Relaxed surfaces of RuAuBe2 (P4/mmm)

Miller indices refer to the conventional cell with roughly a = 2.8 Å, c = 5.9 Å. A slab's termination, or an adsorbate's site, needn't be the most stable one. Unless it was free, the lattice is the bulk crystal's, which may come from another functional.

A (001) slab (2 Au, 4 Be and 2 Ru atoms), relaxed in RPBE with the first 5 atoms held:
8
Lattice="2.919 0 0 0 2.919 0 0 0 24.1061" pbc="T T F"
Be 1.46 1.46 6.1
Ru 0 0 7.133
Be 1.46 1.46 8.337
Au 0 0 9.968
Be 1.46 1.46 11.638
Ru 0 0 12.78
Be 1.46 1.46 13.996
Au 0 0 15.61

A (001) slab with CO added as an adsorbate (8 Au, 16 Be, 1 C, 1 O and 8 Ru atoms), relaxed in RPBE with the first 20 atoms held:
34
Lattice="5.838 0 0 0 5.838 0 0 0 24.1061" pbc="T T F"
Au 0 0 5.978
Au 2.919 0 5.978
Au 0 2.919 5.978
Au 2.919 2.919 5.978
Be 1.46 1.46 7.595
Be 4.379 1.46 7.595
Be 1.46 4.379 7.595
Be 4.379 4.379 7.595
Ru 0 0 8.799
Ru 2.919 0 8.799
Ru 0 2.919 8.799
Ru 2.919 2.919 8.799
Be 1.46 1.46 9.968
Be 4.379 1.46 9.968
Be 1.46 4.379 9.968
Be 4.379 4.379 9.968
Au 0 0 11.638
Au 2.919 0 11.638
Au 0 2.919 11.638
Au 2.919 2.919 11.638
Be 1.374 1.375 13.306
Be 4.464 1.375 13.306
Be 1.374 4.464 13.306
Be 4.464 4.464 13.306
Ru 2.919 2.919 14.342
Ru 2.919 0 14.471
Ru 0 2.919 14.471
Ru 0 0 14.9
Be 1.583 1.583 15.513
Be 4.255 1.583 15.513
Be 1.584 4.255 15.513
Be 4.254 4.255 15.513
C 0 5.836 16.76
O 0 5.836 17.937

A (001) slab with CO added as an adsorbate (8 Au, 16 Be, 1 C, 1 O and 8 Ru atoms), relaxed in RPBE with the first 20 atoms held:
34
Lattice="5.838 0 0 0 5.838 0 0 0 24.1061" pbc="T T F"
Au 0 0 5.978
Au 2.919 0 5.978
Au 0 2.919 5.978
Au 2.919 2.919 5.978
Be 1.46 1.46 7.595
Be 4.379 1.46 7.595
Be 1.46 4.379 7.595
Be 4.379 4.379 7.595
Ru 0 0 8.799
Ru 2.919 0 8.799
Ru 0 2.919 8.799
Ru 2.919 2.919 8.799
Be 1.46 1.46 9.968
Be 4.379 1.46 9.968
Be 1.46 4.379 9.968
Be 4.379 4.379 9.968
Au 0 0 11.638
Au 2.919 0 11.638
Au 0 2.919 11.638
Au 2.919 2.919 11.638
Be 1.367 1.46 13.326
Be 4.426 1.459 13.282
Be 1.315 4.378 13.309
Be 4.443 4.379 13.288
Ru 2.894 2.94 14.386
Ru 2.894 5.817 14.386
Ru 5.797 0.046 14.661
Ru 5.797 2.873 14.661
Be 1.543 4.378 15.517
Be 4.231 4.379 15.516
Be 4.141 1.459 15.581
Be 1.833 1.46 15.768
C 0.046 1.46 16.148
O 0.823 1.46 17.162

A (001) slab (8 Au, 16 Be and 8 Ru atoms), relaxed in RPBE with the first 20 atoms held:
32
Lattice="5.838 0 0 0 5.838 0 0 0 24.1061" pbc="T T F"
Au 0 0 5.978
Au 2.919 0 5.978
Au 0 2.919 5.978
Au 2.919 2.919 5.978
Be 1.46 1.46 7.595
Be 4.379 1.46 7.595
Be 1.46 4.379 7.595
Be 4.379 4.379 7.595
Ru 0 0 8.799
Ru 2.919 0 8.799
Ru 0 2.919 8.799
Ru 2.919 2.919 8.799
Be 1.46 1.46 9.968
Be 4.379 1.46 9.968
Be 1.46 4.379 9.968
Be 4.379 4.379 9.968
Au 0 0 11.638
Au 2.919 0 11.638
Au 0 2.919 11.638
Au 2.919 2.919 11.638
Be 1.457 1.458 13.286
Be 4.381 1.458 13.286
Be 1.458 4.38 13.287
Be 4.38 4.38 13.287
Ru 0 0 14.486
Ru 2.919 0 14.481
Ru 0 2.919 14.481
Ru 2.919 2.919 14.475
Be 1.462 1.463 15.515
Be 4.376 1.463 15.515
Be 1.463 4.376 15.515
Be 4.375 4.376 15.515
